Relaxed structures from a DFT study of B on In's site at the P core of the Lomer edge dislocation in InP (F-43m)

They can include metastable forms and reference structures, such as a clean host or a free molecule. Learned potentials proposed many of the starting structures, and made any amorphous part.

The defect in the perfect supercell (BIn287P288, charge -2), relaxed in r2SCAN:
576
Lattice="21.7031 -20.4618 0 21.7031 20.4618 0 0 0 16.707" pbc="T T T"
In 19.292 -13.646 -0.002
P 12.059 -11.09 -0.001
P 19.297 -11.086 -0.001
In 14.47 -10.234 0
In 21.71 -10.229 -0.001
P 14.471 -7.675 0
P 21.718 -7.67 0
In 9.642 -6.824 0
In 16.884 -6.82 0.001
In 24.134 -6.82 0
P 9.644 -4.265 0
P 16.881 -4.261 0.001
P 24.118 -4.261 0.002
P 38.572 -4.265 0.002
In 4.818 -3.411 0
In 12.055 -3.41 0
In 19.292 -3.404 0.002
In 26.531 -3.41 0.001
P 4.821 -0.852 -0.001
P 12.056 -0.851 0
P 26.526 -0.852 0.002
P 40.986 -0.859 -0.001
P 19.288 -0.844 0.002
In 7.232 0.004 -0.001
In 14.467 0.005 0.001
In 21.702 0.004 0.003
In 28.94 -0.004 0.001
P 7.235 2.563 -0.001
P 14.467 2.564 0.001
P 21.7 2.563 0.003
P 28.939 2.554 0.001
In 16.875 3.426 0.003
In 24.113 3.412 0.003
In 31.356 3.391 0
P 9.649 5.98 0
P 16.872 5.986 0.002
P 24.111 5.97 0.002
P 31.352 5.952 0
In 19.287 6.828 0.001
In 26.525 6.819 0.002
In 33.762 6.812 -0.001
P 12.056 9.391 0.004
P 19.283 9.385 0.004
P 26.522 9.378 0.001
In 21.695 10.232 0
In 28.936 10.225 0.001
P 21.684 12.79 0.001
P 28.931 12.784 0.001
In 24.099 13.64 0.001
P 24.108 16.199 -0.001
In 34.961 -6.817 1.96
P 15.626 9.461 2.03
P 17.991 12.807 2.028
In 20.499 -17.05 2.087
P 20.503 -14.492 2.087
P 27.733 -14.492 2.088
In 15.677 -13.648 2.086
In 22.916 -13.637 2.086
P 15.678 -11.088 2.087
P 22.923 -11.078 2.086
P 30.145 -11.082 2.089
In 18.09 -10.232 2.088
In 25.337 -10.224 2.083
P 10.849 -7.677 2.089
P 18.094 -7.672 2.089
P 25.367 -7.667 2.077
P 32.562 -7.676 2.088
In 13.263 -6.822 2.089
In 20.507 -6.817 2.089
In 27.794 -6.822 2.059
P 6.024 -4.266 2.088
P 13.262 -4.263 2.088
P 20.499 -4.257 2.091
P 27.744 -4.265 2.085
P 34.972 -4.268 2.088
In 8.436 -3.411 2.088
In 15.674 -3.407 2.09
In 22.912 -3.407 2.091
In 30.155 -3.418 2.087
In 37.377 -3.41 2.092
P 1.199 -0.856 2.085
P 8.438 -0.852 2.087
P 30.151 -0.862 2.085
P 37.378 -0.855 2.088
P 15.673 -0.848 2.09
P 22.909 -0.849 2.092
In 32.579 -0.058 2.059
In 3.611 -0.002 2.087
In 10.85 0.005 2.087
In 18.083 0.011 2.092
In 25.322 0.001 2.092
In 39.788 -0.001 2.089
P 32.567 2.512 2.076
P 3.615 2.557 2.087
P 10.851 2.565 2.086
P 18.08 2.571 2.092
P 25.319 2.559 2.092
P 39.791 2.556 2.088
In 6.027 3.411 2.088
In 13.262 3.423 2.088
In 20.494 3.418 2.092
In 27.733 3.407 2.09
In 34.968 3.393 2.083
P 13.259 5.982 2.087
P 20.49 5.976 2.092
P 27.731 5.966 2.091
P 34.969 5.954 2.085
In 8.441 6.824 2.09
In 22.904 6.824 2.091
In 30.147 6.81 2.089
In 15.651 6.886 2.064
P 22.9 9.382 2.091
P 30.143 9.37 2.09
In 10.851 10.232 2.093
In 25.313 10.23 2.09
In 32.555 10.226 2.088
In 18.056 10.252 2.076
P 25.307 12.788 2.09
In 20.428 13.641 2.062
In 27.722 13.637 2.09
P 20.483 16.198 2.086
In 22.897 17.047 2.086
P 14.438 12.811 4.116
P 21.703 -17.904 4.176
In 24.115 -17.051 4.176
P 16.885 -14.494 4.176
P 24.116 -14.493 4.176
In 19.297 -13.639 4.175
In 26.528 -13.64 4.177
P 12.061 -11.091 4.175
P 19.3 -11.081 4.176
P 26.531 -11.082 4.177
In 14.472 -10.234 4.176
In 21.713 -10.227 4.174
In 28.942 -10.231 4.178
P 14.474 -7.674 4.177
P 21.725 -7.668 4.173
P 28.952 -7.674 4.176
In 9.639 -6.825 4.178
In 16.887 -6.819 4.179
In 24.143 -6.821 4.167
In 31.362 -6.821 4.179
P 9.642 -4.266 4.177
P 16.882 -4.26 4.178
P 24.123 -4.262 4.176
P 31.354 -4.266 4.18
P 38.58 -4.262 4.179
In 4.814 -3.415 4.176
In 12.055 -3.409 4.176
In 19.293 -3.402 4.18
In 26.536 -3.415 4.176
In 33.766 -3.422 4.179
P 4.818 -0.856 4.175
P 26.534 -0.856 4.177
P 33.767 -0.866 4.176
P 40.994 -0.852 4.177
P 12.055 -0.85 4.176
P 19.289 -0.841 4.182
In -0.001 0 4.176
In 7.23 -0.002 4.176
In 14.466 0.008 4.177
In 21.703 0.006 4.181
In 28.947 -0.006 4.175
In 36.175 -0.004 4.177
P 7.232 2.556 4.176
P 14.465 2.568 4.176
P 21.699 2.565 4.182
P 28.943 2.551 4.176
P 36.175 2.554 4.176
In 9.643 3.411 4.176
In 16.868 3.445 4.171
In 24.113 3.413 4.181
In 31.362 3.384 4.166
In 38.586 3.41 4.176
P 31.356 5.947 4.173
P 9.643 5.968 4.178
P 16.855 6.011 4.16
P 24.109 5.972 4.181
In 12.053 6.826 4.178
In 19.275 6.838 4.173
In 26.524 6.819 4.18
In 33.764 6.811 4.174
P 12.055 9.382 4.18
P 19.265 9.398 4.168
P 26.519 9.378 4.18
In 21.681 10.239 4.173
In 28.935 10.223 4.18
In 14.46 10.256 4.165
P 21.654 12.797 4.159
P 28.928 12.783 4.181
In 16.854 13.641 4.164
In 24.078 13.638 4.169
P 24.103 16.197 4.175
In 19.285 17.053 4.178
In 20.499 -17.05 6.265
P 20.501 -14.492 6.265
P 27.731 -14.495 6.266
In 15.679 -13.642 6.265
In 22.912 -13.639 6.265
P 15.681 -11.083 6.265
P 22.915 -11.081 6.266
P 30.144 -11.085 6.267
In 18.094 -10.229 6.266
In 25.327 -10.23 6.267
P 10.851 -7.678 6.265
P 18.101 -7.67 6.266
P 25.333 -7.672 6.267
P 32.561 -7.676 6.27
In 13.264 -6.822 6.265
In 20.518 -6.818 6.266
In 27.745 -6.822 6.268
In 34.971 -6.824 6.272
P 6.02 -4.268 6.265
P 13.263 -4.262 6.265
P 20.503 -4.258 6.266
P 27.738 -4.265 6.268
P 34.971 -4.268 6.27
In 8.433 -3.415 6.265
In 15.674 -3.405 6.266
In 22.917 -3.41 6.267
In 30.15 -3.414 6.269
In 37.379 -3.409 6.267
P 1.203 -0.853 6.264
P 8.436 -0.855 6.265
P 22.913 -0.851 6.267
P 30.149 -0.857 6.268
P 37.38 -0.852 6.266
P 15.672 -0.844 6.266
In 3.615 -0.002 6.265
In 10.848 0 6.265
In 18.079 0.025 6.266
In 25.328 -0.003 6.267
In 32.563 -0.011 6.268
In 39.79 0.002 6.266
P 32.562 2.546 6.267
P 3.616 2.556 6.265
P 10.848 2.558 6.265
P 18.07 2.589 6.266
P 25.324 2.556 6.267
P 39.791 2.559 6.266
In 6.027 3.409 6.266
In 13.258 3.417 6.266
In 20.488 3.426 6.266
In 27.738 3.404 6.267
In 34.971 3.406 6.266
P 13.258 5.974 6.267
P 20.479 5.986 6.266
P 27.734 5.963 6.266
P 34.971 5.964 6.265
In 8.439 6.82 6.266
In 15.663 6.846 6.267
In 22.896 6.829 6.266
In 30.152 6.801 6.266
P 15.653 9.406 6.268
P 22.887 9.389 6.266
P 30.145 9.364 6.265
In 10.851 10.229 6.269
In 18.069 10.243 6.267
In 25.304 10.232 6.265
In 32.556 10.224 6.265
P 18.052 12.799 6.267
P 25.287 12.79 6.265
In 20.469 13.642 6.266
In 27.708 13.635 6.265
P 20.489 16.2 6.266
In 22.901 17.051 6.264
P 28.928 12.783 8.35
P 21.704 -17.904 8.354
In 24.115 -17.051 8.354
P 16.885 -14.494 8.354
P 24.117 -14.493 8.354
In 19.297 -13.639 8.355
In 26.528 -13.64 8.355
P 12.061 -11.091 8.354
P 19.3 -11.081 8.355
P 26.531 -11.082 8.356
In 14.472 -10.234 8.354
In 21.713 -10.227 8.357
In 28.942 -10.231 8.357
P 14.474 -7.674 8.353
P 21.725 -7.668 8.36
P 28.952 -7.674 8.36
In 9.639 -6.825 8.351
In 16.887 -6.819 8.353
In 24.144 -6.821 8.368
In 31.362 -6.821 8.361
P 9.642 -4.266 8.353
P 16.882 -4.26 8.353
P 24.123 -4.262 8.358
P 31.355 -4.266 8.358
P 38.579 -4.262 8.356
In 4.814 -3.415 8.354
In 12.055 -3.409 8.353
In 19.293 -3.402 8.353
In 26.536 -3.415 8.361
In 33.767 -3.422 8.362
P 4.818 -0.856 8.354
P 26.533 -0.856 8.358
P 33.768 -0.865 8.36
P 40.994 -0.852 8.354
P 12.055 -0.85 8.354
P 19.288 -0.841 8.351
In -0.001 0 8.354
In 7.23 -0.002 8.354
In 14.466 0.008 8.355
In 21.703 0.006 8.352
In 28.947 -0.007 8.36
In 36.175 -0.004 8.356
P 7.232 2.556 8.355
P 14.465 2.568 8.356
P 21.699 2.565 8.351
P 28.943 2.551 8.358
P 36.175 2.554 8.355
In 9.643 3.411 8.355
In 16.868 3.446 8.362
In 24.113 3.413 8.352
In 31.362 3.384 8.367
In 38.586 3.41 8.355
P 31.356 5.947 8.359
P 9.643 5.968 8.355
P 16.855 6.012 8.374
P 24.109 5.972 8.351
In 12.053 6.826 8.356
In 19.275 6.839 8.359
In 26.524 6.819 8.352
In 33.764 6.811 8.356
P 12.055 9.382 8.357
P 19.264 9.398 8.366
P 26.519 9.378 8.35
In 21.681 10.239 8.359
In 28.935 10.223 8.351
In 14.46 10.256 8.372
P 14.438 12.81 8.426
P 21.654 12.797 8.373
In 16.853 13.641 8.371
In 24.078 13.638 8.36
P 24.103 16.197 8.354
In 19.285 17.053 8.354
In 20.499 -17.05 10.443
P 20.503 -14.492 10.444
P 27.733 -14.493 10.444
In 15.677 -13.648 10.445
In 22.916 -13.637 10.444
P 15.678 -11.088 10.443
P 22.923 -11.078 10.446
P 30.145 -11.082 10.445
In 18.09 -10.232 10.444
In 25.337 -10.224 10.45
P 10.849 -7.677 10.44
P 18.094 -7.672 10.443
In 13.263 -6.822 10.44
In 20.507 -6.817 10.444
P 6.024 -4.266 10.441
P 13.262 -4.263 10.441
P 20.499 -4.257 10.442
In 8.436 -3.411 10.442
In 15.674 -3.407 10.442
In 22.912 -3.407 10.444
In 30.154 -3.418 10.45
In 37.378 -3.41 10.443
P 1.199 -0.856 10.444
P 8.438 -0.852 10.443
P 37.378 -0.854 10.445
P 15.673 -0.848 10.442
P 22.909 -0.849 10.442
In 3.611 -0.002 10.443
In 10.85 0.005 10.443
In 18.083 0.011 10.441
In 25.322 0.001 10.443
In 39.788 -0.001 10.442
P 3.615 2.557 10.443
P 10.851 2.565 10.445
P 18.08 2.572 10.441
P 25.319 2.559 10.441
P 39.791 2.556 10.443
In 6.027 3.411 10.443
In 13.262 3.423 10.444
In 20.494 3.418 10.441
In 27.733 3.407 10.443
In 34.968 3.393 10.449
P 13.259 5.983 10.447
P 20.49 5.976 10.441
P 27.731 5.966 10.441
P 34.969 5.954 10.445
In 8.441 6.824 10.443
In 22.904 6.824 10.441
In 30.146 6.81 10.443
P 22.899 9.382 10.44
P 30.143 9.37 10.441
In 10.851 10.231 10.445
In 25.313 10.23 10.441
In 32.555 10.226 10.441
P 25.306 12.788 10.44
In 27.722 13.636 10.44
P 20.482 16.198 10.446
In 22.897 17.047 10.443
P 25.367 -7.666 10.458
P 32.562 -7.677 10.452
In 27.795 -6.823 10.478
P 27.744 -4.266 10.451
P 34.973 -4.269 10.452
P 30.151 -0.862 10.451
In 32.579 -0.058 10.477
P 32.567 2.512 10.457
In 15.651 6.887 10.47
P 15.625 9.461 10.507
In 18.055 10.253 10.458
P 17.992 12.807 10.506
In 20.428 13.641 10.47
In 34.961 -6.817 10.584
P 21.703 -17.905 12.531
In 24.116 -17.048 12.532
P 16.882 -14.506 12.532
P 24.125 -14.488 12.532
In 19.293 -13.646 12.532
In 26.538 -13.631 12.535
P 12.059 -11.09 12.53
P 19.298 -11.086 12.532
P 26.552 -11.071 12.537
In 14.47 -10.234 12.53
In 21.71 -10.229 12.532
In 28.966 -10.214 12.544
P 14.471 -7.675 12.53
P 21.718 -7.67 12.532
In 9.642 -6.824 12.529
In 16.884 -6.82 12.531
In 24.134 -6.82 12.534
P 9.643 -4.265 12.53
P 16.88 -4.261 12.531
P 24.119 -4.261 12.533
P 31.356 -4.267 12.543
P 38.571 -4.266 12.533
In 4.818 -3.412 12.53
In 12.056 -3.41 12.53
In 19.292 -3.404 12.531
In 26.531 -3.41 12.535
P 4.821 -0.852 12.53
P 12.056 -0.851 12.53
P 26.526 -0.852 12.532
P 40.986 -0.858 12.532
P 19.288 -0.844 12.53
In 7.232 0.003 12.531
In 14.467 0.005 12.53
In 21.702 0.004 12.531
In 28.939 -0.004 12.534
In 36.166 -0.033 12.543
In 43.399 -0.001 12.532
P 36.171 2.529 12.536
P 7.235 2.563 12.531
P 14.467 2.564 12.531
P 21.7 2.563 12.53
P 28.939 2.554 12.532
In 9.645 3.42 12.533
In 16.875 3.426 12.53
In 24.113 3.412 12.53
In 31.356 3.391 12.534
In 38.58 3.395 12.534
P 9.649 5.98 12.533
P 16.872 5.987 12.532
P 24.111 5.97 12.529
P 31.352 5.952 12.531
In 12.057 6.834 12.536
In 19.287 6.829 12.532
In 26.525 6.819 12.53
In 33.762 6.812 12.531
P 12.057 9.392 12.534
P 19.283 9.385 12.53
P 26.522 9.378 12.529
In 21.695 10.232 12.531
In 28.936 10.225 12.53
P 21.684 12.79 12.531
P 28.931 12.784 12.529
In 24.099 13.64 12.528
P 24.108 16.198 12.53
In 19.28 17.048 12.535
P 29.045 -7.658 12.569
In 31.49 -6.814 12.602
In 33.802 -3.545 12.602
P 33.783 -0.958 12.569
In 14.418 10.356 12.615
In 16.746 13.648 12.614
P 14.243 12.948 12.915
In 20.482 -17.07 14.618
P 20.496 -14.507 14.619
P 27.764 -14.462 14.62
In 15.676 -13.648 14.619
In 22.908 -13.644 14.619
P 15.678 -11.088 14.618
P 22.918 -11.084 14.619
P 30.226 -11.008 14.621
In 18.089 -10.232 14.619
In 25.331 -10.228 14.62
In 32.653 -10.111 14.622
P 10.85 -7.677 14.618
P 18.093 -7.672 14.619
P 25.35 -7.669 14.621
P 32.997 -7.516 14.624
In 13.263 -6.822 14.618
In 20.506 -6.818 14.62
In 27.769 -6.823 14.622
B 34.964 -6.819 14.628
P 34.966 -4.732 14.623
P 6.025 -4.265 14.618
P 13.262 -4.263 14.618
P 20.498 -4.258 14.62
P 27.736 -4.264 14.622
In 37.297 -3.542 14.621
In 8.437 -3.411 14.618
In 15.674 -3.407 14.619
In 22.911 -3.408 14.621
In 30.146 -3.412 14.623
P 37.336 -0.956 14.62
P 8.438 -0.852 14.619
P 30.146 -0.856 14.621
P 1.206 -0.849 14.618
P 15.673 -0.848 14.619
P 22.907 -0.849 14.62
In 39.747 -0.053 14.619
In 3.619 0.009 14.618
In 10.85 0.003 14.618
In 18.083 0.011 14.62
In 25.32 0.001 14.621
In 32.57 -0.036 14.622
P 32.562 2.527 14.62
P 39.773 2.517 14.619
P 3.628 2.57 14.618
P 10.851 2.562 14.619
P 18.08 2.571 14.62
P 25.319 2.559 14.62
In 6.041 3.435 14.619
In 13.261 3.416 14.62
In 20.494 3.416 14.62
In 27.732 3.407 14.62
In 34.967 3.396 14.619
P 13.261 5.975 14.62
P 20.493 5.974 14.62
P 27.731 5.966 14.62
P 34.968 5.956 14.619
In 15.668 6.837 14.621
In 22.906 6.822 14.619
In 30.146 6.81 14.619
In 8.476 6.879 14.62
P 15.67 9.394 14.621
P 22.903 9.38 14.619
P 30.143 9.37 14.619
In 18.082 10.235 14.621
In 25.316 10.231 14.619
In 32.555 10.226 14.618
P 18.071 12.789 14.62
P 25.308 12.789 14.618
In 20.482 13.644 14.62
In 27.723 13.637 14.619
P 20.493 16.2 14.619
In 22.905 17.054 14.618
P 14.246 12.947 16.336
In 31.489 -6.815 16.644
In 33.803 -3.544 16.644
In 14.418 10.353 16.629
In 16.749 13.649 16.627
P 21.703 -17.905 16.705
In 24.116 -17.048 16.704
P 16.882 -14.506 16.705
P 24.125 -14.489 16.705
In 26.538 -13.631 16.704
P 26.552 -11.071 16.704
In 28.966 -10.213 16.698
P 29.044 -7.658 16.675
P 31.357 -4.268 16.703
P 33.783 -0.958 16.675
In 36.166 -0.033 16.697
In 43.399 -0.001 16.704
P 36.171 2.529 16.703
In 9.645 3.42 16.705
In 38.58 3.395 16.704
In 12.058 6.833 16.705
In 19.281 17.048 16.704
